Relaxed surfaces of ZrNiZn4 (Cmcm)

Miller indices refer to the conventional cell with roughly a = 3.9 Å, b = 14.8 Å, c = 6.3 Å. A slab's termination, or an adsorbate's site, needn't be the most stable one. Unless it was free, the lattice is the bulk crystal's, which may come from another functional.

A (112) slab (10 Ni, 40 Zn and 10 Zr atoms), relaxed in r2SCAN with the first 16 atoms held:
60
Lattice="7.668 0 0 -1.8295 9.7223 0 0 0 26.0574" pbc="T T F"
Ni 3.434 1.72 11.189
Zn 2.098 3.742 11.315
Zn 3.74 5.98 12.328
Ni 2.405 8.002 12.454
Zr 4.968 3.451 12.73
Zn 4.655 0.633 12.874
Zn 4.779 8.449 12.851
Zn 7.211 1.357 13.029
Zn 6.296 6.218 13.029
Zn 2.098 2.08 13.184
Zn 0.145 3.987 13.206
Zr -0.044 8.985 13.328
Ni 2.519 4.434 13.603
Zn 1.183 6.456 13.729
Zn 2.826 8.694 14.742
Ni 3.32 0.994 14.868
Zn 5.648 0.603 7.505
Ni 4.301 2.591 7.636
Zn 4.677 4.92 7.851
Zn 6.729 2.948 8.074
Zn 2.173 6.391 8.102
Zn -0.437 5.507 8.218
Zr 5.013 7.702 8.194
Zn 0.522 0.594 8.312
Zn 0.212 8.134 8.377
Zr 1.891 3.49 8.642
Zn 3.05 0.887 8.676
Ni 2.64 8.657 8.701
Zn 4.676 3.258 9.89
Ni 3.307 5.289 9.914
Zr 5.885 0.686 10.361
Zn 5.685 5.723 10.443
Zn 3.712 7.619 10.527
Zn -0.459 3.489 10.658
Zn -1.342 8.335 10.718
Zn 1.223 9.092 10.719
Zn 1.075 1.273 10.808
Zr 0.909 6.264 10.871
Zn 5.678 1.44 15.249
Zr 4.014 6.172 15.187
Zn 3.701 3.344 15.338
Zn 6.265 4.101 15.34
Zn 5.382 8.947 15.399
Zn 1.212 4.817 15.531
Zn -0.761 6.713 15.615
Zr 0.868 2.027 15.697
Ni 1.617 7.147 16.144
Zn 0.247 9.178 16.167
Zn 3.703 1.827 17.381
Ni 2.284 3.779 17.357
Zr 3.033 8.946 17.415
Zn 6.232 2.119 17.746
Zn 4.711 4.302 17.68
Zn 5.361 6.929 17.84
Zr -0.089 4.734 17.863
Zn 2.751 6.045 17.956
Zn 5.862 9.488 17.984
Zn 0.246 7.516 18.207
Ni 2.453 0.122 18.421
Zn 1.105 2.111 18.553
